Relaxed surfaces of Hf5ZrN6 (C2/m)

Miller indices refer to the conventional cell with roughly a = 5.6 Å, b = 9.7 Å, c = 5.6 Å, beta = 109.4°. A slab's termination, or an adsorbate's site, needn't be the most stable one. Unless it was free, the lattice is the bulk crystal's, which may come from another functional.

A (10-1) slab (20 Hf, 24 N and 4 Zr atoms), relaxed in RPBE:
48
Lattice="6.4798 0 0 0 9.7192 0 0 0 21.9354" pbc="T T F"
N 3.24 0 7.409
N 0.004 0 7.506
N 3.269 3.213 7.478
N 6.456 3.213 7.486
N 3.269 6.506 7.478
N 6.456 6.507 7.486
Hf 1.636 1.612 7.649
Hf 4.847 1.617 7.649
Zr 1.63 4.86 7.639
Hf 4.857 4.86 7.617
Hf 1.636 8.107 7.649
Hf 4.847 8.102 7.649
N 4.855 4.86 9.736
Zr 3.233 0 9.826
N 1.591 1.649 9.796
N 4.89 1.645 9.791
Hf 3.234 3.245 9.845
Hf 0.009 3.256 9.844
N 1.63 4.86 9.833
Hf 0.009 6.463 9.844
Hf 3.234 6.474 9.845
N 1.591 8.07 9.796
N 4.89 8.075 9.791
Hf 0.006 0 9.87
N 6.47 0 12.102
Hf 1.611 1.604 12.091
Hf 4.866 1.615 12.091
N 0.03 3.211 12.139
N 3.21 3.215 12.144
Hf 1.614 4.86 12.066
Zr 4.867 4.86 12.11
N 0.03 6.508 12.139
N 3.21 6.504 12.144
Hf 1.611 8.116 12.091
Hf 4.866 8.104 12.091
N 3.245 0 12.199
Hf 3.243 0 14.318
Zr 6.47 0 14.296
Hf 3.253 3.242 14.286
Hf 6.463 3.248 14.287
Hf 3.253 6.477 14.286
Hf 6.463 6.472 14.287
N 1.644 1.647 14.45
N 1.616 4.86 14.429
N 1.644 8.072 14.45
N 4.831 1.646 14.457
N 4.86 4.86 14.526
N 4.831 8.073 14.457

A (10-1) slab with H added as an adsorbate (1 H, 20 Hf, 24 N and 4 Zr atoms), relaxed in RPBE with the first 24 atoms held:
49
Lattice="6.4798 0 0 0 9.7192 0 0 0 21.9354" pbc="T T F"
N 3.24 0 6.159
N 3.269 3.213 6.228
N 6.456 3.213 6.236
N 3.269 6.506 6.228
N 6.456 6.507 6.236
N 0.004 0 6.256
Hf 1.636 1.612 6.399
Hf 4.847 1.617 6.399
Zr 1.63 4.86 6.389
Hf 4.857 4.86 6.367
Hf 1.636 8.107 6.399
Hf 4.847 8.102 6.399
N 1.591 1.649 8.546
N 4.89 1.645 8.541
N 4.855 4.86 8.486
N 1.591 8.07 8.546
N 4.89 8.075 8.541
Hf 0.006 0 8.62
Zr 3.233 0 8.576
Hf 3.234 3.245 8.595
Hf 0.009 3.256 8.594
N 1.63 4.86 8.583
Hf 0.009 6.463 8.594
Hf 3.234 6.474 8.595
Hf 1.633 1.579 10.842
Hf 4.846 1.588 10.835
Hf 1.609 4.86 10.804
Zr 4.875 4.86 10.846
Hf 1.633 8.141 10.842
Hf 4.846 8.131 10.835
N 3.247 0 10.945
N 6.471 0 10.862
N 0.031 3.188 10.889
N 3.211 3.214 10.893
N 0.031 6.531 10.889
N 3.211 6.505 10.893
Hf 3.254 3.24 13.034
Hf 6.466 3.25 13.021
Hf 3.254 6.48 13.034
Hf 6.466 6.469 13.021
Zr 6.472 0 13.059
N 1.637 1.66 13.159
N 4.842 1.659 13.159
N 1.619 4.86 13.166
N 1.637 8.059 13.159
N 4.842 8.06 13.159
Hf 3.238 0 13.308
N 4.86 4.86 13.266
H 3.251 0 15.226

A (10-1) slab with H added as an adsorbate (1 H, 20 Hf, 24 N and 4 Zr atoms), relaxed in RPBE with the first 24 atoms held:
49
Lattice="6.4798 0 0 0 9.7192 0 0 0 21.9354" pbc="T T F"
N 3.24 0 6.159
N 3.269 3.213 6.228
N 6.456 3.213 6.236
N 3.269 6.506 6.228
N 6.456 6.507 6.236
N 0.004 0 6.256
Hf 1.636 1.612 6.399
Hf 4.847 1.617 6.399
Zr 1.63 4.86 6.389
Hf 4.857 4.86 6.367
Hf 1.636 8.107 6.399
Hf 4.847 8.102 6.399
N 1.591 1.649 8.546
N 4.89 1.645 8.541
N 4.855 4.86 8.486
N 1.591 8.07 8.546
N 4.89 8.075 8.541
Hf 0.006 0 8.62
Zr 3.233 0 8.576
Hf 3.234 3.245 8.595
Hf 0.009 3.256 8.594
N 1.63 4.86 8.583
Hf 0.009 6.463 8.594
Hf 3.234 6.474 8.595
Hf 1.601 1.588 10.833
Hf 4.88 1.601 10.826
Hf 1.607 4.86 10.808
Hf 1.601 8.131 10.833
Hf 4.88 8.118 10.826
N 6.47 0 10.874
N 0.032 3.197 10.893
N 3.21 3.207 10.888
Zr 4.876 4.86 10.856
N 0.032 6.522 10.893
N 3.21 6.513 10.888
N 3.25 0 10.96
Hf 3.255 3.246 13.02
Hf 6.466 3.247 13.042
Hf 3.255 6.473 13.02
Hf 6.466 6.472 13.042
Hf 3.245 0 13.084
N 1.656 1.653 13.155
N 4.828 1.653 13.157
N 1.618 4.86 13.171
N 1.656 8.066 13.155
N 4.828 8.067 13.157
Zr 6.477 0 13.264
N 4.865 4.86 13.274
H 6.472 0 15.21

A (10-1) slab with OH added as an adsorbate (1 H, 20 Hf, 24 N, 1 O and 4 Zr atoms), relaxed in RPBE with the first 24 atoms held:
50
Lattice="6.4798 0 0 0 9.7192 0 0 0 21.9354" pbc="T T F"
N 3.24 0 6.159
N 3.269 3.213 6.228
N 6.456 3.213 6.236
N 3.269 6.506 6.228
N 6.456 6.507 6.236
N 0.004 0 6.256
Hf 1.636 1.612 6.399
Hf 4.847 1.617 6.399
Zr 1.63 4.86 6.389
Hf 4.857 4.86 6.367
Hf 1.636 8.107 6.399
Hf 4.847 8.102 6.399
N 1.591 1.649 8.546
N 4.89 1.645 8.541
N 4.855 4.86 8.486
N 1.591 8.07 8.546
N 4.89 8.075 8.541
Hf 0.006 0 8.62
Zr 3.233 0 8.576
Hf 3.234 3.245 8.595
Hf 0.009 3.256 8.594
N 1.63 4.86 8.583
Hf 0.009 6.463 8.594
Hf 3.234 6.474 8.595
Hf 1.636 1.578 10.838
Hf 4.847 1.59 10.825
Hf 1.607 4.859 10.8
Zr 4.878 4.859 10.846
Hf 1.634 8.14 10.834
Hf 4.846 8.129 10.826
N 6.471 -0.001 10.856
N 0.033 3.183 10.891
N 3.211 3.215 10.887
N 0.033 6.535 10.889
N 3.211 6.504 10.887
N 3.249 0 10.986
Hf 3.258 3.244 13.021
Hf 6.467 3.255 13.018
Hf 3.255 6.475 13.023
Hf 6.466 6.464 13.017
Zr 6.475 9.718 13.039
N 4.847 1.66 13.142
N 1.637 8.055 13.144
N 1.64 1.66 13.163
N 1.622 4.86 13.167
N 4.844 8.06 13.15
N 4.861 4.859 13.274
Hf 3.241 9.716 13.384
O 3.28 9.681 15.389
H 2.877 0.482 16.094

A (10-1) slab with OH added as an adsorbate (1 H, 20 Hf, 24 N, 1 O and 4 Zr atoms), relaxed in RPBE with the first 24 atoms held:
50
Lattice="6.4798 0 0 0 9.7192 0 0 0 21.9354" pbc="T T F"
N 3.24 0 6.159
N 3.269 3.213 6.228
N 6.456 3.213 6.236
N 3.269 6.506 6.228
N 6.456 6.507 6.236
N 0.004 0 6.256
Hf 1.636 1.612 6.399
Hf 4.847 1.617 6.399
Zr 1.63 4.86 6.389
Hf 4.857 4.86 6.367
Hf 1.636 8.107 6.399
Hf 4.847 8.102 6.399
N 1.591 1.649 8.546
N 4.89 1.645 8.541
N 4.855 4.86 8.486
N 1.591 8.07 8.546
N 4.89 8.075 8.541
Hf 0.006 0 8.62
Zr 3.233 0 8.576
Hf 3.234 3.245 8.595
Hf 0.009 3.256 8.594
N 1.63 4.86 8.583
Hf 0.009 6.463 8.594
Hf 3.234 6.474 8.595
Hf 1.602 1.592 10.819
Hf 4.878 1.608 10.812
Hf 1.608 4.86 10.809
Hf 1.603 8.127 10.818
Hf 4.879 8.111 10.814
N 3.253 0 10.945
N 6.468 0 10.938
N 0.034 3.196 10.885
N 3.208 3.202 10.89
Zr 4.874 4.86 10.869
N 0.034 6.523 10.884
N 3.208 6.518 10.89
Hf 3.257 3.256 13.017
Hf 6.462 3.253 13.031
Hf 3.258 6.464 13.017
Hf 6.463 6.465 13.03
Hf 3.24 0.001 13.052
N 1.653 1.648 13.142
N 4.829 1.647 13.143
N 1.654 8.071 13.138
N 1.621 4.86 13.178
N 4.829 8.073 13.151
N 4.862 4.859 13.296
Zr 6.479 0 13.368
O 0.03 0.006 15.385
H 5.925 9.592 16.139

A (131) slab (20 Hf, 24 N and 4 Zr atoms), relaxed in RPBE:
48
Lattice="7.2442 0 0 2.8968 8.6929 0 0 0 21.9384" pbc="T T F"
N 5.07 7.971 7.435
N 5.066 0.69 7.491
N 0.761 2.162 7.481
N 3.585 3.636 7.492
N 6.53 5.108 7.481
N 2.173 6.521 7.508
Hf 2.897 1.445 7.65
Zr 5.8 2.903 7.648
Hf 8.681 4.337 7.629
Hf 0.012 0.013 7.654
Hf 4.36 5.799 7.654
Hf 7.232 7.248 7.656
N 8.692 4.35 9.727
N 7.204 0.013 9.78
N 2.906 1.485 9.778
N 5.794 2.897 9.83
N 4.338 5.761 9.776
N 7.285 7.231 9.78
Hf 5.063 0.732 9.867
Hf 7.962 2.169 9.856
Hf 3.631 3.623 9.867
Hf 6.512 5.069 9.861
Hf 2.19 6.523 9.884
Zr 5.066 7.967 9.856
Hf 7.235 -0.001 12.071
N 5.072 0.725 12.108
Hf 2.904 1.453 12.082
Hf 5.803 2.889 12.071
Zr 1.453 4.348 12.083
Hf 4.328 5.792 12.055
Hf 7.251 7.246 12.077
N 0.715 2.137 12.16
N 3.662 3.608 12.158
N 6.478 5.084 12.158
N 9.424 6.554 12.163
N 5.07 7.964 12.212
Zr 5.066 0.719 14.291
Hf 0.725 2.177 14.289
Hf 3.61 3.609 14.285
Hf 6.53 5.067 14.282
Hf 9.403 6.516 14.285
Hf 5.081 7.977 14.309
N 5.8 2.932 14.447
N 4.346 5.794 14.43
N 2.933 8.679 14.447
N 2.861 1.46 14.458
N 1.448 4.344 14.503
N 7.233 7.207 14.458

A (131) slab with H added as an adsorbate (1 H, 20 Hf, 24 N and 4 Zr atoms), relaxed in RPBE with the first 24 atoms held:
49
Lattice="7.2442 0 0 2.8968 8.6929 0 0 0 21.9384" pbc="T T F"
N 5.066 0.69 6.241
N 0.761 2.162 6.231
N 3.585 3.636 6.242
N 6.53 5.108 6.231
N 5.07 7.971 6.185
N 2.173 6.521 6.258
Hf 0.012 0.013 6.404
Hf 2.897 1.445 6.4
Zr 5.8 2.903 6.398
Hf 8.681 4.337 6.379
Hf 4.36 5.799 6.404
Hf 7.232 7.248 6.406
N 7.204 0.013 8.53
N 2.906 1.485 8.528
N 8.692 4.35 8.477
N 4.338 5.761 8.526
N 7.285 7.231 8.53
Hf 5.063 0.732 8.617
Hf 7.962 2.169 8.606
N 5.794 2.897 8.58
Hf 3.631 3.623 8.617
Hf 6.512 5.069 8.611
Hf 2.19 6.523 8.634
Zr 5.066 7.967 8.606
Hf 7.236 0.001 10.815
Hf 2.919 1.482 10.828
Hf 5.771 2.903 10.826
Zr 1.475 4.338 10.821
Hf 4.32 5.759 10.812
Hf 7.243 7.243 10.824
N 5.071 0.727 10.862
N 7.954 2.146 10.922
N 3.653 3.608 10.914
N 6.491 5.074 10.918
N 9.422 6.549 10.912
N 5.069 7.968 10.955
Zr 5.065 0.709 13.041
Hf 7.964 2.162 13.039
Hf 6.526 5.073 13.034
Hf 9.405 6.528 13.033
Hf 5.083 7.975 13.044
N 5.82 2.927 13.146
N 4.341 5.799 13.141
N 2.857 1.456 13.161
N 8.68 4.343 13.203
N 7.226 7.205 13.207
N 2.938 8.678 13.198
Hf 3.607 3.608 13.283
H 3.681 3.592 15.197

A (131) slab with H added as an adsorbate (1 H, 20 Hf, 24 N and 4 Zr atoms), relaxed in RPBE with the first 24 atoms held:
49
Lattice="7.2442 0 0 2.8968 8.6929 0 0 0 21.9384" pbc="T T F"
N 5.066 0.69 6.241
N 0.761 2.162 6.231
N 3.585 3.636 6.242
N 6.53 5.108 6.231
N 5.07 7.971 6.185
N 2.173 6.521 6.258
Hf 0.012 0.013 6.404
Hf 2.897 1.445 6.4
Zr 5.8 2.903 6.398
Hf 8.681 4.337 6.379
Hf 4.36 5.799 6.404
Hf 7.232 7.248 6.406
N 7.204 0.013 8.53
N 2.906 1.485 8.528
N 8.692 4.35 8.477
N 4.338 5.761 8.526
N 7.285 7.231 8.53
Hf 5.063 0.732 8.617
Hf 7.962 2.169 8.606
N 5.794 2.897 8.58
Hf 3.631 3.623 8.617
Hf 6.512 5.069 8.611
Hf 2.19 6.523 8.634
Zr 5.066 7.967 8.606
Hf 7.215 0.008 10.819
Hf 2.922 1.446 10.818
Hf 5.794 2.869 10.813
Zr 8.691 4.351 10.838
Hf 4.331 5.794 10.8
Hf 7.257 7.267 10.814
N 5.069 0.724 10.887
N 0.722 2.134 10.922
N 3.662 3.603 10.912
N 6.475 5.086 10.906
N 9.42 6.561 10.915
N 5.069 7.972 10.967
Hf 7.969 2.185 13.04
Hf 3.602 3.621 13.036
Hf 6.535 5.066 13.018
Hf 9.401 6.511 13.036
N 5.797 2.937 13.143
Hf 5.077 7.972 13.058
N 2.857 1.459 13.161
N 4.348 5.797 13.18
N 7.23 7.212 13.154
N 2.939 8.679 13.153
Zr 5.068 0.722 13.268
N 8.688 4.344 13.266
H 5.078 0.73 15.217

A (131) slab with OH added as an adsorbate (1 H, 20 Hf, 24 N, 1 O and 4 Zr atoms), relaxed in RPBE with the first 24 atoms held:
50
Lattice="7.2442 0 0 2.8968 8.6929 0 0 0 21.9384" pbc="T T F"
N 5.066 0.69 6.241
N 0.761 2.162 6.231
N 3.585 3.636 6.242
N 6.53 5.108 6.231
N 5.07 7.971 6.185
N 2.173 6.521 6.258
Hf 0.012 0.013 6.404
Hf 2.897 1.445 6.4
Zr 5.8 2.903 6.398
Hf 8.681 4.337 6.379
Hf 4.36 5.799 6.404
Hf 7.232 7.248 6.406
N 7.204 0.013 8.53
N 2.906 1.485 8.528
N 8.692 4.35 8.477
N 4.338 5.761 8.526
N 7.285 7.231 8.53
Hf 5.063 0.732 8.617
Hf 7.962 2.169 8.606
N 5.794 2.897 8.58
Hf 3.631 3.623 8.617
Hf 6.512 5.069 8.611
Hf 2.19 6.523 8.634
Zr 5.066 7.967 8.606
Hf 2.892 1.422 10.816
Hf 5.793 2.892 10.808
Zr 1.458 4.352 10.832
Hf 4.343 5.826 10.8
Hf 7.211 7.261 10.816
Hf 2.928 8.677 10.82
N 5.084 0.717 10.879
N 0.715 2.136 10.91
N 3.66 3.607 10.908
N 6.48 5.088 10.904
N 9.41 6.563 10.918
N 5.071 7.969 10.998
Zr 5.065 0.735 13.032
Hf 7.973 2.192 13.025
Hf 3.606 3.621 13.019
Hf 6.534 5.061 13.02
Hf 9.401 6.505 13.024
N 2.866 1.47 13.146
N 4.343 5.782 13.126
N 7.242 7.215 13.147
N 5.796 2.93 13.193
N 2.916 8.685 13.152
N 1.452 4.35 13.266
Hf 5.075 7.974 13.377
O 5.131 7.941 15.384
H 4.519 8.158 16.096

A (131) slab with OH added as an adsorbate (1 H, 20 Hf, 24 N, 1 O and 4 Zr atoms), relaxed in RPBE with the first 24 atoms held:
50
Lattice="7.2442 0 0 2.8968 8.6929 0 0 0 21.9384" pbc="T T F"
N 5.066 0.69 6.241
N 0.761 2.162 6.231
N 3.585 3.636 6.242
N 6.53 5.108 6.231
N 5.07 7.971 6.185
N 2.173 6.521 6.258
Hf 0.012 0.013 6.404
Hf 2.897 1.445 6.4
Zr 5.8 2.903 6.398
Hf 8.681 4.337 6.379
Hf 4.36 5.799 6.404
Hf 7.232 7.248 6.406
N 7.204 0.013 8.53
N 2.906 1.485 8.528
N 8.692 4.35 8.477
N 4.338 5.761 8.526
N 7.285 7.231 8.53
Hf 5.063 0.732 8.617
Hf 7.962 2.169 8.606
N 5.794 2.897 8.58
Hf 3.631 3.623 8.617
Hf 6.512 5.069 8.611
Hf 2.19 6.523 8.634
Zr 5.066 7.967 8.606
Hf 7.217 0.01 10.804
Hf 2.92 1.447 10.798
Hf 5.798 2.875 10.8
Zr 8.687 4.355 10.845
Hf 4.33 5.793 10.793
Hf 7.257 7.263 10.798
N 0.722 2.132 10.922
N 3.667 3.597 10.907
N 6.47 5.089 10.909
N 9.418 6.569 10.911
N 5.07 0.725 10.964
N 5.07 7.974 10.969
Hf 7.974 2.198 13.027
Hf 3.595 3.631 13.021
Hf 6.54 5.066 13.016
Hf 9.402 6.5 13.022
Hf 5.072 7.968 13.046
N 2.863 1.455 13.143
N 5.797 2.938 13.127
N 7.228 7.221 13.132
N 2.936 8.682 13.14
N 4.35 5.799 13.188
N 8.688 4.347 13.294
Zr 5.076 0.728 13.377
O 5.088 0.73 15.372
H 4.814 0.83 16.288
